Relaxed structures: P-3m1 Ge2Sb2Te5(0001) on I-42d AgAlS2(110)

8 cells of Ge2Sb2Te5(0001) on 3 of AgAlS2(110), with [11-20] along [1-10]; the film is strained by +4.9% and −4.9% in the plane and +0.5% along its normal. The learned potential PET-MAD placed the film on the substrate, for up to three pairs of terminations. DFT then relaxed up to 6 Å on each side of the interface, with the rest of the substrate held and the rest of the film rigid, and the same atoms of each slab alone.

The interface (27 Ag, 27 Al, 32 Ge, 54 S, 32 Sb and 80 Te atoms), relaxed in r2SCAN+rVV10:
252
Lattice="4.9854 6.348 0 -14.6172 6.348 0 0 0 64.8" pbc="T T F"
S -8.43 3.828 6.713
S -1.895 3.828 6.713
S -9.979 10.176 6.713
S -12.161 7.224 7.377
S -5.627 7.224 7.377
S 0.907 7.224 7.377
Ag -7.832 5.989 7.694
Ag -1.298 5.989 7.694
Ag -9.381 12.337 7.694
Al -3.567 2.999 7.756
Al -11.649 9.347 7.756
Al -5.115 9.347 7.756
Ag -1.02 3.275 9.012
Ag -9.103 9.623 9.012
Ag -2.569 9.623 9.012
S -5.014 4.042 9.095
S 1.521 4.042 9.095
S -6.562 10.39 9.095
Al -11.34 6.293 9.234
Al -4.806 6.293 9.234
Al 1.729 6.293 9.234
S -1.146 0.724 9.484
S -9.229 7.072 9.484
S -2.695 7.072 9.484
S -12.458 6.973 11.092
S -5.924 6.973 11.092
S 0.61 6.973 11.092
Ag -4.029 3.14 11.287
Al -14.612 6.349 11.277
Al -8.078 6.349 11.277
Al -1.544 6.349 11.277
Ag -12.112 9.488 11.287
Ag -5.578 9.488 11.287
S -8.195 4.096 11.411
S -1.661 4.096 11.411
S -9.743 10.443 11.411
S -0.9 0.933 13.108
S -8.983 7.281 13.108
S -2.449 7.281 13.108
Al -7.309 3.174 13.286
Al -0.774 3.174 13.286
Ag -11.35 6.348 13.286
Ag -4.816 6.348 13.286
Ag 1.718 6.348 13.286
Al -8.857 9.522 13.286
S -5.162 3.828 13.464
S 1.372 3.828 13.464
S -6.71 10.176 13.464
S -8.429 3.828 15.126
S -1.895 3.828 15.126
S -9.978 10.176 15.126
Ag 0 0 15.304
Al -4.042 3.174 15.304
Al 2.493 3.174 15.304
Ag -8.083 6.348 15.304
Ag -1.549 6.348 15.304
Al -5.59 9.522 15.304
S -12.251 7.281 15.482
S -5.716 7.281 15.482
S 0.818 7.281 15.482
S -4.942 4.107 17.144
S 1.592 4.107 17.144
S -6.491 10.455 17.144
Ag -7.309 3.174 17.322
Ag -0.774 3.174 17.322
Al -11.35 6.348 17.322
Al -4.816 6.348 17.322
Al 1.718 6.348 17.322
Ag -8.857 9.522 17.322
S -1.12 0.654 17.5
S -9.203 7.002 17.5
S -2.669 7.002 17.5
S 0.585 7.011 19.144
S -12.481 7.013 19.167
S -5.941 7.018 19.159
Al -8.081 6.33 19.327
Al -1.556 6.34 19.339
Ag -5.565 9.543 19.341
Al -0.025 0.016 19.352
Ag -4.081 3.181 19.401
Ag 2.456 3.212 19.398
S -8.178 4.093 19.526
S -1.697 4.103 19.509
S -9.754 10.456 19.522
S -0.973 0.969 21.161
S -8.988 7.261 21.167
S -2.416 7.278 21.185
Al -8.808 9.506 21.348
Al -7.21 3.166 21.36
Al -0.859 3.219 21.411
Ag -4.878 6.547 21.424
Ag -11.472 6.553 21.458
Ag 1.567 6.628 21.457
S -5.133 3.969 21.586
S 1.289 3.984 21.556
S -6.678 10.256 21.557
Al -5.27 9.048 22.782
Al -11.906 9.147 22.758
Ag -7.664 6.132 23.011
Ag -9.294 12.507 22.962
S -8.33 3.696 23.238
S -9.934 10.081 23.201
S -1.944 3.836 23.277
Al -4.07 3.1 23.403
Ag -1.619 6.328 23.546
S 0.658 7.304 23.63
S -12.218 7.252 23.726
S -5.552 7.149 23.759
Te -4.862 4.068 25.962
Te -2.454 7.264 26.237
Te -0.584 3.314 26.446
Te -9.422 5.069 26.372
Te 1.929 6.429 26.409
Te -6.989 8.299 26.442
Te -11.109 8.983 26.536
Te -8.652 12.095 26.48
Sb -0.062 8.058 27.792
Sb -2.543 4.807 27.971
Sb -7.047 5.766 28.067
Sb -11.229 6.455 28.119
Sb -4.421 8.824 28.075
Sb -0.834 0.878 28.21
Sb 1.678 4.076 28.236
Sb -8.736 9.677 28.206
Te -0.451 5.738 30.02
Te -2.877 2.481 30.131
Te -7.169 3.314 30.051
Te -4.693 6.472 30.054
Te -8.847 7.163 30.082
Te -6.379 10.386 30.144
Te -13.15 8.008 30.23
Te -10.687 11.212 30.238
Ge -0.345 3.071 31.802
Ge -4.623 3.864 31.802
Ge -8.9 4.658 31.802
Ge 2.147 6.245 31.802
Ge -2.13 7.038 31.802
Ge -6.408 7.832 31.802
Ge -10.685 8.625 31.802
Ge -8.192 11.799 31.802
Te -0.776 0.846 33.558
Te 1.717 4.02 33.558
Te -2.561 4.814 33.558
Te -6.838 5.607 33.558
Te -11.116 6.401 33.558
Te -0.068 7.988 33.558
Te -4.345 8.781 33.558
Te -8.623 9.575 33.558
Ge -2.607 2.282 35.276
Ge -6.885 3.076 35.276
Ge -0.114 5.456 35.276
Ge -4.392 6.25 35.276
Ge -8.669 7.043 35.276
Ge -12.947 7.837 35.276
Ge -6.177 10.217 35.276
Ge -10.454 11.011 35.276
Te -0.49 3.188 36.954
Te -4.768 3.981 36.954
Te -9.045 4.775 36.954
Te 2.002 6.362 36.954
Te -2.275 7.155 36.954
Te -6.553 7.949 36.954
Te -10.83 8.742 36.954
Te -8.337 11.916 36.954
Sb -0.565 0.68 38.994
Sb 1.927 3.854 38.994
Sb -2.35 4.647 38.994
Sb -6.628 5.441 38.994
Sb -10.905 6.234 38.994
Sb 0.142 7.821 38.994
Sb -4.135 8.615 38.994
Sb -8.412 9.408 38.994
Te -2.656 2.321 40.699
Te -6.934 3.114 40.699
Te -0.164 5.495 40.699
Te -4.441 6.288 40.699
Te -8.719 7.082 40.699
Te -12.996 7.875 40.699
Te -6.226 10.256 40.699
Te -10.503 11.049 40.699
Te -0.571 3.247 43.83
Te -4.849 4.04 43.83
Te -9.126 4.834 43.83
Te 1.921 6.421 43.83
Te -2.356 7.214 43.83
Te -6.633 8.008 43.83
Te -10.911 8.801 43.83
Te -8.418 11.975 43.83
Sb -0.686 0.773 45.528
Sb 1.806 3.947 45.528
Sb -2.471 4.74 45.528
Sb -6.748 5.534 45.528
Sb -11.026 6.327 45.528
Sb 0.022 7.914 45.528
Sb -4.256 8.708 45.528
Sb -8.533 9.501 45.528
Te -2.785 2.42 47.567
Te -7.063 3.213 47.567
Te -0.293 5.594 47.567
Te -4.57 6.387 47.567
Te -8.848 7.181 47.567
Te -13.125 7.974 47.567
Te -6.355 10.355 47.567
Te -10.632 11.148 47.567
Ge -0.345 3.071 49.22
Ge -4.623 3.864 49.22
Ge -8.9 4.658 49.22
Ge 2.147 6.245 49.22
Ge -2.13 7.038 49.22
Ge -6.408 7.832 49.22
Ge -10.685 8.625 49.22
Ge -8.192 11.799 49.22
Te -0.776 0.846 50.977
Te 1.717 4.02 50.977
Te -2.561 4.814 50.977
Te -6.838 5.607 50.977
Te -11.116 6.401 50.977
Te -0.068 7.988 50.977
Te -4.345 8.781 50.977
Te -8.623 9.575 50.977
Ge -2.607 2.282 52.694
Ge -6.885 3.076 52.694
Ge -0.114 5.456 52.694
Ge -4.392 6.25 52.694
Ge -8.669 7.043 52.694
Ge -12.947 7.837 52.694
Ge -6.177 10.217 52.694
Ge -10.454 11.011 52.694
Te -0.431 3.142 54.358
Te -4.708 3.936 54.358
Te -8.986 4.729 54.358
Te 2.062 6.316 54.358
Te -2.216 7.11 54.358
Te -6.493 7.903 54.358
Te -10.77 8.697 54.358
Te -8.278 11.871 54.358
Sb -0.446 0.592 56.397
Sb 2.047 3.766 56.397
Sb -2.23 4.559 56.397
Sb -6.508 5.353 56.397
Sb -10.785 6.146 56.397
Sb 0.262 7.733 56.397
Sb -4.015 8.527 56.397
Sb -8.293 9.32 56.397
Te -2.537 2.23 58.108
Te -6.814 3.024 58.108
Te -0.044 5.404 58.108
Te -4.322 6.198 58.108
Te -8.599 6.991 58.108
Te -12.876 7.785 58.108
Te -6.106 10.165 58.108
Te -10.384 10.959 58.108

The strained slab of P-3m1 Ge2Sb2Te5(0001) alone (32 Ge, 32 Sb and 80 Te atoms), relaxed in r2SCAN+rVV10:
144
Lattice="4.9854 6.348 0 -14.6172 6.348 0 0 0 44.8" pbc="T T F"
Te -0.768 3.402 6.531
Te -5.045 4.194 6.532
Te -9.323 4.987 6.531
Te 1.724 6.575 6.535
Te -2.552 7.37 6.532
Te -6.828 8.162 6.534
Te -11.107 8.956 6.536
Te -8.614 12.13 6.531
Sb -0.834 0.891 8.23
Sb 1.656 4.064 8.233
Sb -2.62 4.859 8.23
Sb -6.899 5.65 8.231
Sb -11.175 6.443 8.232
Sb -0.128 8.032 8.234
Sb -4.404 8.826 8.233
Sb -8.681 9.621 8.232
Te -2.882 2.498 10.259
Te -7.16 3.291 10.26
Te -0.391 5.671 10.259
Te -4.668 6.465 10.258
Te -8.945 7.259 10.258
Te -13.223 8.051 10.259
Te -6.451 10.433 10.26
Te -10.729 11.227 10.258
Ge -0.368 3.087 11.938
Ge -4.645 3.88 11.938
Ge -8.922 4.674 11.938
Ge 2.125 6.261 11.938
Ge -2.152 7.054 11.938
Ge -6.43 7.848 11.938
Ge -10.707 8.641 11.938
Ge -8.214 11.815 11.938
Te -0.798 0.862 13.694
Te 1.695 4.036 13.694
Te -2.583 4.83 13.694
Te -6.86 5.623 13.694
Te -11.138 6.417 13.694
Te -0.09 8.004 13.694
Te -4.367 8.797 13.694
Te -8.645 9.591 13.694
Ge -2.629 2.298 15.411
Ge -6.907 3.092 15.411
Ge -0.137 5.472 15.411
Ge -4.414 6.266 15.411
Ge -8.691 7.059 15.411
Ge -12.969 7.853 15.411
Ge -6.199 10.233 15.411
Ge -10.476 11.027 15.411
Te -0.512 3.204 17.089
Te -4.79 3.997 17.089
Te -9.067 4.79 17.089
Te 1.98 6.378 17.089
Te -2.297 7.171 17.089
Te -6.575 7.964 17.089
Te -10.852 8.758 17.089
Te -8.36 11.932 17.089
Sb -0.588 0.695 19.13
Sb 1.905 3.869 19.13
Sb -2.372 4.663 19.13
Sb -6.65 5.456 19.13
Sb -10.927 6.25 19.13
Sb 0.12 7.837 19.13
Sb -4.157 8.63 19.13
Sb -8.434 9.424 19.13
Te -2.678 2.337 20.835
Te -6.956 3.13 20.835
Te -0.186 5.511 20.835
Te -4.463 6.304 20.835
Te -8.741 7.098 20.835
Te -13.018 7.891 20.835
Te -6.248 10.272 20.835
Te -10.525 11.065 20.835
Te -0.593 3.262 23.966
Te -4.871 4.056 23.966
Te -9.148 4.849 23.966
Te 1.899 6.436 23.966
Te -2.378 7.23 23.966
Te -6.655 8.023 23.966
Te -10.933 8.817 23.966
Te -8.44 11.991 23.966
Sb -0.708 0.789 25.663
Sb 1.784 3.963 25.663
Sb -2.493 4.756 25.663
Sb -6.771 5.55 25.663
Sb -11.048 6.343 25.663
Sb 0 7.93 25.663
Sb -4.278 8.724 25.663
Sb -8.555 9.517 25.663
Te -2.807 2.436 27.703
Te -7.085 3.229 27.703
Te -0.315 5.61 27.703
Te -4.592 6.403 27.703
Te -8.87 7.197 27.703
Te -13.147 7.99 27.703
Te -6.377 10.371 27.703
Te -10.654 11.164 27.703
Ge -0.368 3.087 29.356
Ge -4.645 3.88 29.356
Ge -8.922 4.674 29.356
Ge 2.125 6.261 29.356
Ge -2.152 7.054 29.356
Ge -6.43 7.848 29.356
Ge -10.707 8.641 29.356
Ge -8.214 11.815 29.356
Te -0.798 0.862 31.112
Te 1.695 4.036 31.112
Te -2.583 4.83 31.112
Te -6.86 5.623 31.112
Te -11.138 6.417 31.112
Te -0.09 8.004 31.112
Te -4.367 8.797 31.112
Te -8.645 9.591 31.112
Ge -2.629 2.298 32.83
Ge -6.907 3.092 32.83
Ge -0.137 5.472 32.83
Ge -4.414 6.266 32.83
Ge -8.691 7.059 32.83
Ge -12.969 7.853 32.83
Ge -6.199 10.233 32.83
Ge -10.476 11.027 32.83
Te -0.453 3.158 34.493
Te -4.73 3.951 34.493
Te -9.008 4.745 34.493
Te 2.04 6.332 34.493
Te -2.238 7.125 34.493
Te -6.515 7.919 34.493
Te -10.793 8.712 34.493
Te -8.3 11.886 34.493
Sb -0.468 0.607 36.533
Sb 2.025 3.781 36.533
Sb -2.253 4.575 36.533
Sb -6.53 5.368 36.533
Sb -10.807 6.162 36.533
Sb 0.24 7.749 36.533
Sb -4.037 8.542 36.533
Sb -8.315 9.336 36.533
Te -2.559 2.246 38.244
Te -6.836 3.04 38.244
Te -0.066 5.42 38.244
Te -4.344 6.214 38.244
Te -8.621 7.007 38.244
Te -12.899 7.801 38.244
Te -6.128 10.181 38.244
Te -10.406 10.975 38.244
